Relaxed surfaces of Si3N4 (C2/m)

Miller indices refer to the conventional cell with roughly a = 20.0 Å, b = 2.9 Å, c = 11.9 Å, beta = 98.9°. A slab's termination, or an adsorbate's site, needn't be the most stable one. Unless it was free, the lattice is the bulk crystal's, which may come from another functional.

A (312) slab (80 N and 60 Si atoms), relaxed in r2SCAN:
140
Lattice="10.8822 0 0 0.825 13.1472 0 0 0 25.533" pbc="T T F"
N 9.808 11.866 6.705
N 0.93 9.752 6.913
N 1.735 12.476 6.876
N 9.57 5.386 7.116
Si 11.401 11.342 7.221
N 3.874 5.104 7.406
Si 8.642 0.008 7.596
N 1.247 6.913 7.638
Si 0.557 0.672 7.66
Si 2.4 5.622 7.675
N 6.625 5.736 7.675
Si 0.692 8.508 7.867
N 4.467 1.25 7.969
Si 5.537 0.097 8.107
N 1.239 4.494 8.128
Si 8.267 5.475 8.119
Si 10.869 5.67 8.05
N 1.625 1.736 8.321
N 9.875 0.865 8.442
Si 5.188 5.147 8.403
N 7.173 0.262 8.475
N 5.901 11.665 8.659
Si 6.545 7.204 8.753
N 8.215 7.098 8.924
Si 6.993 10.346 8.865
Si 3.194 1.443 9.009
Si 1.429 3.22 9.2
N 6.223 8.928 9.245
N 11.202 11.438 9.186
N 10.522 8.699 9.25
N 8.482 10.847 9.33
N 5.054 6.608 9.383
N 8.394 4.264 9.483
N 5.544 3.887 9.689
N 10.53 5.993 9.76
Si 10.141 10.288 9.814
N 2.997 2.974 9.857
Si 9.568 7.402 9.896
Si 10.956 12.99 9.875
Si 8.128 12.493 10.021
N 3.185 0.117 10.239
Si 5.2 12.041 10.267
N 11.063 3.317 10.426
Si 9.856 4.564 10.406
Si 7.042 4.135 10.527
N 0.435 0.542 10.833
Si 4.225 3.652 10.796
N 9.518 12.916 10.886
Si 5.215 6.34 11.027
Si 5.789 9.224 10.962
N 4.691 10.612 11.081
N 6.731 12.464 11.062
N 6.823 5.718 11.279
Si 1.991 0.256 11.487
N 9.003 7.643 11.521
Si 0.303 2.096 11.627
N 4.039 5.206 11.611
N 9.97 10.305 11.56
N 5.082 7.889 11.751
N 7.188 9.828 11.766
N 7.271 3.028 11.926
N 9.312 4.858 12.036
Si 8.213 6.227 12.14
N 4.493 2.592 12.2
Si 8.782 9.205 12.193
N 1.868 1.813 12.293
Si 9.772 11.886 12.295
Si 6.918 11.419 12.491
Si 4.131 10.911 12.717
N 2.913 12.132 12.675
Si 8.737 3.444 12.816
N 9.955 2.224 12.858
Si 5.95 2.936 13.042
Si 3.096 2.47 13.239
N 11 12.543 13.241
Si 4.086 5.15 13.34
N 8.375 11.764 13.333
Si 4.655 8.128 13.393
N 3.556 9.498 13.497
N 5.597 11.327 13.607
N 5.68 4.527 13.767
N 7.786 6.467 13.782
N 8.829 9.15 13.922
Si 1.683 12.259 13.906
Si 10.052 0.952 14.046
N 2.898 4.05 13.973
N 3.865 6.713 14.012
N 6.045 8.638 14.254
N 6.137 1.891 14.471
N 8.177 3.744 14.452
Si 7.653 8.015 14.506
N 3.35 1.439 14.647
Si 7.079 5.131 14.571
N 0.725 0.666 14.7
Si 8.643 10.703 14.737
Si 5.826 10.22 15.006
Si 3.012 9.792 15.127
N 1.805 11.039 15.107
N 8.858 1.091 15.294
Si 7.669 2.314 15.266
Si 4.74 1.863 15.512
Si 3.3 6.954 15.637
Si 1.912 1.366 15.659
Si 2.727 4.067 15.719
N 9.871 11.381 15.676
N 2.339 8.362 15.773
N 7.324 10.468 15.845
N 4.474 10.091 16.05
N 4.386 3.509 16.203
N 7.814 7.747 16.151
N 1.666 2.918 16.347
N 6.645 5.428 16.288
N 2.346 5.657 16.283
Si 11.439 11.136 16.333
Si 9.674 12.912 16.524
N 4.653 7.258 16.609
Si 5.875 4.01 16.668
Si 6.323 7.151 16.78
N 6.967 2.691 16.874
N 2.168 0.344 17.091
N 4.87 0.946 17.058
Si 7.68 9.208 17.13
N 11.243 12.619 17.212
Si 6.507 1.111 17.426
Si 4.601 8.88 17.414
N 0.747 9.861 17.405
Si 1.999 8.685 17.483
N 8.401 13.105 17.564
Si 1.293 5.848 17.666
Si 0.604 0.536 17.873
Si 3.401 1.201 17.937
N 0.738 7.442 17.895
N 6.243 8.62 17.859
Si 10.468 8.733 17.858
N 8.994 9.251 18.127
Si 1.467 3.013 18.312
N 3.298 8.969 18.417
N 1.056 4.603 18.62
N 0.25 1.879 18.657
N 3.06 2.49 18.828

A (31-3) slab (80 N and 60 Si atoms), relaxed in r2SCAN:
140
Lattice="10.8822 0 0 -4.9794 13.8146 0 0 0 25.9725" pbc="T T F"
N 1.555 7.455 6.825
N 4.325 9.742 6.952
Si 3.018 8.734 7.059
N 2.622 4.702 7.208
N 2.822 1.842 7.325
N 1.676 9.863 7.531
N 3.76 7.274 7.724
Si 0.635 8.549 7.666
Si 2.354 6.173 7.781
Si -4.636 13.083 8.041
Si 2.927 3.354 8.068
N 10.165 0.476 8.24
N -2.94 13.062 8.262
Si 2.915 0.665 8.398
Si 4.774 10.417 8.391
N 6.151 11.434 8.411
N -2.03 10.337 8.748
N 4.636 3.396 8.818
Si 4.924 7.574 8.829
Si 2.008 10.396 9.138
Si -3.098 11.495 9.125
N -0.094 8.39 9.171
Si 5.681 4.551 9.289
N 3.472 11.277 9.257
N 6.401 1.248 9.449
N 1.711 6.224 9.493
N 1.973 3.345 9.618
N 5.131 9.053 9.582
N 5.446 6.199 9.676
Si -0.8 9.928 9.729
Si 7.589 2.281 9.75
N 0.595 11.065 9.815
Si 10.173 0.691 9.894
N 3.537 1.076 9.972
Si 4.989 2.009 9.956
N 7.112 3.956 10.058
N 2.421 8.913 10.071
Si 1.19 7.703 10.199
N 9.056 1.925 10.495
Si 1.944 4.825 10.483
N 0.872 0.849 10.629
Si 2.153 1.956 10.628
Si 3.744 11.907 10.843
N 5.028 12.999 10.825
Si 3.955 9.056 10.901
N -3.175 11.899 10.91
N 3.529 4.939 11.258
Si 4.752 6.111 11.344
N -1.225 9.826 11.437
Si 0.865 11.679 11.396
N 2.309 12.644 11.52
Si -4.267 13.13 11.452
N 5.204 2.782 11.576
Si 6.587 3.855 11.766
N 0.792 4.766 11.825
N 0.539 7.606 11.81
N 4.23 7.655 11.89
N 3.978 10.483 11.871
Si -1.907 11.337 11.938
N -0.534 12.455 12.061
Si 9.026 2.099 12.241
N 2.433 2.571 12.237
Si 3.849 3.554 12.318
N 5.991 5.375 12.349
N 1.249 10.3 12.423
Si 0.007 9.128 12.457
N 7.851 3.276 12.762
Si 0.776 6.208 12.799
N -0.284 2.251 12.9
Si 1.01 3.355 12.857
N 8.845 0.57 13.072
Si 2.571 13.281 13.116
Si 2.805 10.428 13.173
N -4.27 13.359 13.211
N 2.332 6.335 13.549
Si 3.574 7.508 13.516
N -2.41 11.261 13.624
N 6.128 0.25 13.736
Si 10.416 0.722 13.731
Si -0.268 13.081 13.654
N 4.115 4.18 13.912
Si 5.488 5.299 14.034
N -0.397 6.153 14.102
N -0.648 8.981 14.082
N 2.789 11.869 14.148
N 3.042 9.029 14.163
Si -3.006 12.78 14.206
N 3.356 0.039 14.396
Si 7.848 3.506 14.52
N 1.272 3.992 14.452
N 4.806 6.809 14.536
Si 2.716 4.957 14.576
Si -1.171 10.525 14.629
N 0.052 11.696 14.715
N 9.435 3.636 15.148
Si -0.163 4.728 15.13
N 6.756 4.737 15.062
Si -0.374 7.58 15.071
Si 6.407 0.865 15.344
N 7.689 1.972 15.343
N 10.387 0.896 15.478
Si 1.637 11.81 15.489
Si 2.391 8.933 15.774
N 1.16 7.723 15.901
N -3.531 12.68 15.914
Si 3.571 0.812 16.017
N 5.024 1.745 16
Si 9.269 2.13 16.078
Si 0.971 0.54 16.223
N 2.986 5.57 16.157
Si 4.381 6.707 16.244
N -1.865 10.437 16.297
N -1.549 7.582 16.39
N 1.608 13.291 16.355
N 2.159 1.573 16.524
N 1.87 10.412 16.479
N 0.109 5.359 16.716
Si -2.1 12.085 16.684
Si 6.679 5.141 16.848
Si 1.573 6.24 16.835
N 3.675 8.246 16.802
Si -1.343 9.062 17.143
N 5.611 6.298 17.224
N -1.055 13.239 17.155
Si 5.646 2.156 17.575
N 8.312 5.202 17.562
Si -1.193 6.218 17.582
N 9.278 2.345 17.733
N 6.521 3.574 17.71
Si 8.217 3.552 17.932
Si 0.655 13.281 17.905
N -0.179 9.362 18.248
Si 1.227 10.462 18.191
Si 2.946 8.086 18.306
N 1.905 6.773 18.442
N 5.739 0.979 18.647
N 0.959 11.934 18.765
Si 0.563 7.902 18.914
N -0.744 6.894 19.021
N 2.026 9.181 19.148

A (11-1) slab (64 N and 48 Si atoms), relaxed in r2SCAN:
112
Lattice="10.0786 0 0 -2.0339 12.0052 0 0 0 25.3317" pbc="T T F"
N 1.79 8.168 6.83
N 4.818 10.079 6.86
N 4.163 7.517 6.982
Si 3.409 9.225 7.028
Si 2.668 6.899 7.444
N -0.494 9.874 7.55
Si 5.6 7.276 7.848
Si 0.918 9.178 7.975
N 1.892 3.412 8.054
N 6.078 5.77 8.095
N 2.378 10.161 8.096
N 0.93 0.681 8.273
Si 5.605 10.182 8.311
N 7.065 11.133 8.325
Si 9.354 0.752 8.483
Si 2.021 1.915 8.63
Si -1.251 10.854 8.57
N 5.647 1.809 8.947
N 2.25 6.119 8.881
N 6.017 8.543 8.903
Si 6.978 2.67 9.195
N 8.527 1.95 9.326
Si 2.511 4.433 9.266
N 4.202 4.184 9.548
Si 5.615 5.196 9.577
N 0.805 8.464 9.625
Si 3.09 10.116 9.636
N 4.665 10.821 9.683
Si 4.533 2.526 10.012
N 3.488 8.39 9.978
N 2.968 1.729 10.057
N 6.902 4.083 10.144
Si 2.085 7.397 10.101
N -0.88 10.684 10.33
Si 5.175 8.12 10.4
N 1.682 4.086 10.812
N 5.424 6.459 10.833
Si 0.499 9.716 10.773
N 1.993 10.667 10.85
Si 8.901 1.574 11.06
N 0.514 1.432 11.196
Si 1.903 2.418 11.274
Si 5.341 10.851 11.259
N 6.726 11.858 11.26
Si -1.649 11.693 11.483
N 5.159 2.605 11.677
N 1.8 6.773 11.694
N 5.59 9.175 11.723
Si 6.658 3.513 11.759
Si 2.07 5.131 12.136
N 8.035 2.545 12.182
Si 5.128 5.877 12.434
N 0.362 9.132 12.414
Si 2.678 10.684 12.432
N 3.745 4.875 12.483
N 4.232 11.467 12.46
N 3.047 9.022 12.848
N 2.559 2.43 12.872
Si 4.113 3.214 12.9
N 6.429 4.765 12.918
Si 1.663 8.021 12.898
N -1.244 11.353 13.15
Si 4.721 8.767 13.196
N 1.201 4.723 13.609
N 4.991 7.124 13.638
Si 0.134 10.384 13.572
N 1.633 11.293 13.654
Si 8.44 2.204 13.849
N 8.311 0.46 14.136
N 0.065 2.039 14.071
Si 1.45 3.046 14.073
Si 4.889 11.48 14.058
Si 10.003 0.318 14.272
N 4.798 3.23 14.482
N 1.367 7.439 14.499
N 5.109 9.811 14.519
Si 6.292 4.181 14.559
Si 1.616 5.777 14.932
N 7.671 3.213 15.002
Si 4.706 6.5 15.231
N -0.111 9.814 15.188
N 5.857 0.164 15.274
Si 2.258 11.372 15.32
N 3.303 5.508 15.354
N 2.127 3.077 15.649
Si 3.702 3.781 15.696
N 5.987 5.434 15.707
Si 1.176 8.702 15.755
N 2.589 9.714 15.784
N -1.736 11.947 16.006
Si 4.281 9.464 16.066
Si -0.187 11.228 16.137
N 3.178 0.083 16.385
N 0.775 5.354 16.429
N 4.542 7.779 16.451
Si 4.77 11.982 16.702
Si 9.549 1.14 16.849
Si 8.042 3.044 16.762
N -0.274 2.765 17.007
Si 1.186 3.716 17.02
N 7.895 1.211 17.059
N 4.413 3.736 17.236
N 0.713 8.128 17.236
N 4.9 10.485 17.278
Si 5.874 4.719 17.356
Si 1.192 6.622 17.483
N 7.285 4.024 17.781
Si 4.123 6.999 17.888
Si 3.382 4.672 18.303
N 2.628 6.38 18.35
N 1.973 3.819 18.471
N 5.001 5.729 18.501
